Relaxed structures: P3121 AlAsO4(0001) on P3121 AlPO4(0001)

4 cells of AlAsO4(0001) on 4 of AlPO4(0001), with [11-20] along [11-20]; the film is strained by −1.3% and −1.3% in the plane and +1.1% along its normal. The learned potential PET-MAD placed the film on the substrate, for up to three pairs of terminations. DFT then relaxed up to 6 Å on each side of the interface, with the rest of the substrate held and the rest of the film rigid, and the same atoms of each slab alone.

The interface (44 Al, 20 As, 176 O and 24 P atoms), relaxed in r2SCAN+rVV10:
264
Lattice="-9.7838 0 0 4.8919 -8.473 0 0 0 53.76" pbc="T T F"
O -2.361 -8.274 6.956
O -4.807 -4.038 6.956
O 2.926 -8.211 7.214
O 0.48 -3.975 7.214
Al 4.187 -7.574 8.298
O -5.957 -5.863 8.339
O -1.262 -5.642 8.309
P -5.176 -4.503 8.28
Al 1.741 -3.338 8.298
O -8.403 -1.627 8.339
O -3.708 -1.406 8.309
P -7.622 -0.267 8.28
P -0.474 -4.415 8.37
P -2.92 -0.179 8.37
O -3.867 -7.634 8.908
O 1.276 -7.395 8.915
O -6.313 -3.398 8.908
O -1.17 -3.158 8.915
O -4.122 -4.649 9.403
O 0.852 -4.548 9.447
O -6.567 -0.412 9.403
O -1.594 -0.312 9.447
Al -3.585 -6.176 10.09
Al 1.243 -6.166 10.134
Al -6.031 -1.939 10.09
Al -1.204 -1.93 10.134
O -2.103 -5.99 10.923
O 2.772 -5.958 10.931
O -4.549 -1.753 10.923
O 0.326 -1.721 10.931
O -4.697 -6.685 11.363
O 0.216 -6.67 11.435
O -7.143 -2.449 11.363
O -2.23 -2.434 11.435
P -1.178 -6.508 12.015
P 3.709 -6.5 12.003
P -3.624 -2.271 12.015
P 1.263 -2.264 12.003
O -1.656 -7.855 12.537
O 3.236 -7.855 12.537
O -4.102 -3.619 12.537
O 0.79 -3.619 12.537
O -6.046 -5.511 13.171
O -1.154 -5.511 13.171
O -8.492 -1.275 13.171
O -3.6 -1.275 13.171
Al -5.081 -4.237 13.84
Al -0.189 -4.237 13.84
Al -7.526 0 13.84
Al -2.635 0 13.84
O -3.6 -7.198 14.509
O 1.292 -7.198 14.509
O -6.046 -2.962 14.509
O -1.154 -2.962 14.509
O -4.102 -4.854 15.143
O 0.79 -4.854 15.143
O -6.548 -0.618 15.143
O -1.656 -0.618 15.143
P -3.573 -6.189 15.654
P 1.319 -6.189 15.654
P -6.019 -1.952 15.654
P -1.127 -1.952 15.654
O -2.153 -5.979 16.165
O 2.739 -5.979 16.165
O -4.599 -1.743 16.165
O 0.293 -1.743 16.165
O -4.434 -6.717 16.799
O 0.458 -6.717 16.799
O -6.88 -2.48 16.799
O -1.988 -2.48 16.799
Al -1.129 -6.518 17.468
Al 3.763 -6.518 17.468
Al -3.575 -2.282 17.468
Al 1.317 -2.282 17.468
O -1.75 -7.992 18.137
O 3.142 -7.992 18.137
O -4.196 -3.755 18.137
O 0.696 -3.755 18.137
O -5.975 -5.362 18.77
O -1.083 -5.362 18.77
O -8.421 -1.125 18.77
O -3.529 -1.125 18.77
P -5.083 -4.237 19.282
P -0.191 -4.237 19.282
P -7.529 0 19.282
P -2.638 0 19.282
O -3.529 -7.348 19.793
O 1.363 -7.348 19.793
O -5.975 -3.111 19.793
O -1.083 -3.111 19.793
O -4.196 -4.718 20.426
O 0.696 -4.718 20.426
O -6.642 -0.481 20.426
O -1.75 -0.481 20.426
Al -3.575 -6.191 21.095
Al 1.317 -6.191 21.095
Al -6.021 -1.955 21.095
Al -1.129 -1.955 21.095
O -1.988 -5.993 21.764
O 2.904 -5.993 21.764
O -4.434 -1.756 21.764
O 0.458 -1.756 21.764
O -4.599 -6.73 22.398
O 0.293 -6.73 22.398
O -7.045 -2.494 22.398
O -2.153 -2.494 22.398
P -6.019 -6.515 22.917
P -1.127 -6.515 22.917
P -8.465 -2.278 22.917
P -3.573 -2.278 22.917
O -1.641 -7.857 23.439
O 3.251 -7.857 23.439
O -4.087 -3.621 23.439
O 0.805 -3.621 23.439
O -6.054 -5.494 24.056
O -1.162 -5.494 24.056
O -8.499 -1.258 24.056
O -3.608 -1.258 24.056
Al -2.655 -8.445 24.732
Al 2.236 -8.445 24.732
Al -5.101 -4.209 24.731
Al -0.21 -4.208 24.731
O -3.548 -7.101 25.357
O 1.343 -7.101 25.357
O -5.994 -2.864 25.356
O -1.102 -2.864 25.356
O -4.25 -4.852 26.108
O 0.641 -4.852 26.108
O -6.696 -0.615 26.108
O -1.805 -0.615 26.108
P -3.765 -6.221 26.589
P 1.127 -6.22 26.589
P -6.211 -1.984 26.589
P -1.319 -1.984 26.589
O -2.472 -5.973 27.368
O 2.42 -5.973 27.368
O -4.919 -1.735 27.368
O -0.027 -1.736 27.368
O -4.782 -6.921 27.481
O 0.11 -6.921 27.481
O -7.229 -2.683 27.48
O -2.337 -2.683 27.48
Al -1.354 -6.82 28.403
Al 3.538 -6.82 28.403
Al -3.8 -2.583 28.403
Al 1.092 -2.583 28.403
O -2.243 -8.245 28.895
O 2.648 -8.245 28.895
O -4.69 -4.008 28.895
O 0.202 -4.008 28.895
O -5.743 -6.193 29.968
O -0.851 -6.193 29.968
O -8.189 -1.956 29.968
O -3.298 -1.956 29.968
As -4.921 -4.788 30.364
As -0.029 -4.788 30.364
As -7.367 -0.551 30.364
As -2.475 -0.551 30.364
O -3.433 -5.097 31.051
O 1.459 -5.097 31.051
O -5.879 -0.86 31.05
O -0.987 -0.86 31.05
O -3.374 -8.144 31.472
O 1.518 -8.144 31.472
O -5.82 -3.908 31.472
O -0.928 -3.908 31.472
Al -2.465 -4.243 32.234
Al 2.427 -4.243 32.234
Al -4.911 -0.007 32.234
Al -0.019 -0.007 32.234
O -5.539 -6.94 32.774
O -0.647 -6.94 32.774
O -7.985 -2.704 32.774
O -3.093 -2.704 32.774
O -2.434 -5.193 33.71
O 2.458 -5.193 33.71
O -4.88 -0.956 33.71
O 0.012 -0.956 33.71
As -1.512 -6.517 34.149
As 3.38 -6.517 34.149
As -3.958 -2.28 34.149
As 0.934 -2.28 34.149
O -2.54 -7.733 34.658
O 2.352 -7.733 34.658
O -4.986 -3.497 34.658
O -0.094 -3.497 34.658
O -5.36 -6.18 35.422
O -0.468 -6.18 35.422
O -7.806 -1.944 35.422
O -2.914 -1.944 35.422
Al -4.799 -4.628 35.993
Al 0.093 -4.628 35.993
Al -7.245 -0.391 35.993
Al -2.353 -0.391 35.993
O -3.151 -4.768 36.539
O 1.741 -4.768 36.539
O -5.597 -0.531 36.539
O -0.705 -0.531 36.539
O -3.178 -8.321 37.434
O 1.714 -8.321 37.434
O -5.624 -4.084 37.434
O -0.732 -4.084 37.434
As -4.782 -8.447 37.902
As 0.11 -8.447 37.902
As -7.228 -4.21 37.902
As -2.336 -4.21 37.902
O -5.286 -6.936 38.434
O -0.394 -6.936 38.434
O -7.732 -2.699 38.434
O -2.84 -2.699 38.434
O -2.531 -5.269 39.199
O 2.361 -5.269 39.199
O -4.977 -1.033 39.199
O -0.085 -1.033 39.199
Al -1.468 -6.533 39.768
Al 3.424 -6.533 39.768
Al -3.913 -2.296 39.768
Al 0.978 -2.296 39.768
O -2.413 -7.891 40.312
O 2.479 -7.891 40.312
O -4.859 -3.654 40.312
O 0.033 -3.654 40.312
O -5.472 -6.092 41.207
O -0.58 -6.092 41.207
O -7.917 -1.855 41.207
O -3.026 -1.855 41.207
As -4.781 -4.638 41.675
As 0.11 -4.638 41.675
As -7.227 -0.402 41.675
As -2.336 -0.402 41.675
O 1.674 -4.946 42.168
O -3.21 -4.779 42.214
O -5.663 -0.698 42.182
O -0.763 -0.533 42.222
O 1.679 -8.289 42.994
O -3.104 -8.141 42.965
O -5.675 -4.064 42.99
O -0.658 -3.91 42.962
Al -4.694 -8.385 43.543
Al -2.251 -4.157 43.538
Al 2.499 -4.438 43.639
Al -4.821 -0.196 43.649
O -0.733 -7.34 44.398
O -4.999 -6.835 44.378
O 1.71 -3.105 44.389
O -2.557 -2.611 44.38
O 2.334 -5.777 44.786
O -2.409 -5.317 44.835
O -4.985 -1.54 44.797
O 0.042 -1.071 44.836
As 3.377 -6.854 45.504
As -3.952 -2.616 45.506
O 2.73 -8.392 45.65
As -1.306 -6.491 45.741
O -4.593 -4.14 45.688
As 1.135 -2.252 45.736
Al -3.959 -5.872 45.769
Al -1.514 -1.635 45.759
O -2.769 -7.027 46.45
O -0.326 -2.801 46.424
O -0.142 -5.874 46.66
O -7.483 -1.648 46.656
O -5.453 -6.322 46.771
O -2.997 -2.078 46.765

The strained slab of P3121 AlAsO4(0001) alone (20 Al, 20 As and 80 O atoms), relaxed in r2SCAN+rVV10:
120
Lattice="-9.7838 0 0 4.8919 -8.473 0 0 0 32" pbc="T T F"
O 1.004 -3.839 7.099
O -7.27 -1.291 7.056
O -5.72 -4.064 7.207
Al -7.188 -3.092 7.28
O -2.43 -0.107 7.341
O 0.597 -6.487 7.623
O -5.887 -6.502 8.226
Al 2.195 -7.037 8.303
As 0.458 -4.934 8.274
As -5.124 -5.017 8.513
O -2.89 -2.663 8.561
O -3.469 -5.207 8.677
As -2.275 -1.145 8.652
As -7.078 -0.996 8.732
O -7.151 -2.697 9.018
O -5.524 -0.495 9.025
O -0.853 -4.433 9.132
O 1.794 -5.218 9.338
O -0.719 -1.122 9.273
O -8.098 -0.006 9.613
O 1.854 -8.286 9.704
Al -2.497 -4.24 9.893
O -5.469 -4.32 10.014
Al -9.684 -0.082 10.426
Al 0.244 -8.468 10.46
Al -7.15 -4.079 10.501
O -5.493 -7.039 10.958
O -0.389 -7 11.066
O -2.821 -2.892 11.056
O -8.021 -2.705 11.106
O -2.378 -5.359 11.453
O -4.772 -1.157 11.72
O 2.517 -5.191 11.902
O 0 -0.908 11.969
As -1.473 -6.516 12.267
As 3.42 -6.531 12.321
As -3.824 -2.413 12.299
As 0.889 -2.242 12.42
O -2.533 -7.726 12.853
O 2.359 -7.726 12.853
O -4.979 -3.49 12.853
O -0.087 -3.49 12.853
O -5.353 -6.173 13.617
O -0.461 -6.173 13.617
O -7.799 -1.937 13.617
O -2.907 -1.937 13.617
Al -4.792 -4.621 14.188
Al 0.1 -4.621 14.188
Al -7.238 -0.384 14.188
Al -2.346 -0.384 14.188
O -3.144 -4.761 14.735
O 1.748 -4.761 14.735
O -5.59 -0.524 14.735
O -0.698 -0.524 14.735
O -3.171 -8.314 15.629
O 1.72 -8.314 15.629
O -5.617 -4.077 15.629
O -0.726 -4.077 15.629
As -4.775 -8.44 16.098
As 0.117 -8.44 16.098
As -7.221 -4.204 16.098
As -2.329 -4.204 16.098
O -5.279 -6.929 16.629
O -0.387 -6.929 16.629
O -7.725 -2.692 16.629
O -2.833 -2.692 16.629
O -2.524 -5.262 17.395
O 2.368 -5.262 17.395
O -4.97 -1.026 17.395
O -0.078 -1.026 17.395
Al -1.461 -6.526 17.964
Al 3.431 -6.526 17.964
Al -3.907 -2.289 17.964
Al 0.985 -2.289 17.964
O -2.406 -7.884 18.508
O 2.486 -7.884 18.508
O -4.852 -3.647 18.508
O 0.04 -3.647 18.508
O -5.465 -6.085 19.403
O -0.573 -6.085 19.403
O -7.911 -1.848 19.403
O -3.019 -1.848 19.403
As -4.775 -4.631 19.87
As 0.117 -4.631 19.87
As -7.221 -0.395 19.87
As -2.329 -0.395 19.87
O 1.681 -4.939 20.364
O -3.204 -4.772 20.41
O -5.656 -0.691 20.378
O -0.756 -0.527 20.418
O 1.686 -8.282 21.189
O -3.097 -8.134 21.16
O -5.668 -4.057 21.186
O -0.651 -3.904 21.158
Al -4.688 -8.378 21.738
Al -2.244 -4.15 21.734
Al 2.506 -4.431 21.835
Al -4.814 -0.189 21.844
O -0.726 -7.333 22.593
O -4.992 -6.828 22.573
O 1.717 -3.098 22.585
O -2.55 -2.604 22.575
O 2.341 -5.77 22.982
O -2.402 -5.311 23.031
O -4.978 -1.533 22.992
O 0.049 -1.065 23.031
As 3.384 -6.847 23.699
As -3.946 -2.609 23.701
O 2.737 -8.385 23.845
As -1.299 -6.484 23.937
O -4.586 -4.133 23.884
As 1.142 -2.245 23.931
Al -3.952 -5.865 23.965
Al -1.507 -1.628 23.954
O -2.763 -7.02 24.645
O -0.32 -2.794 24.619
O -0.135 -5.867 24.855
O -7.477 -1.641 24.851
O -5.446 -6.315 24.966
O -2.99 -2.071 24.96
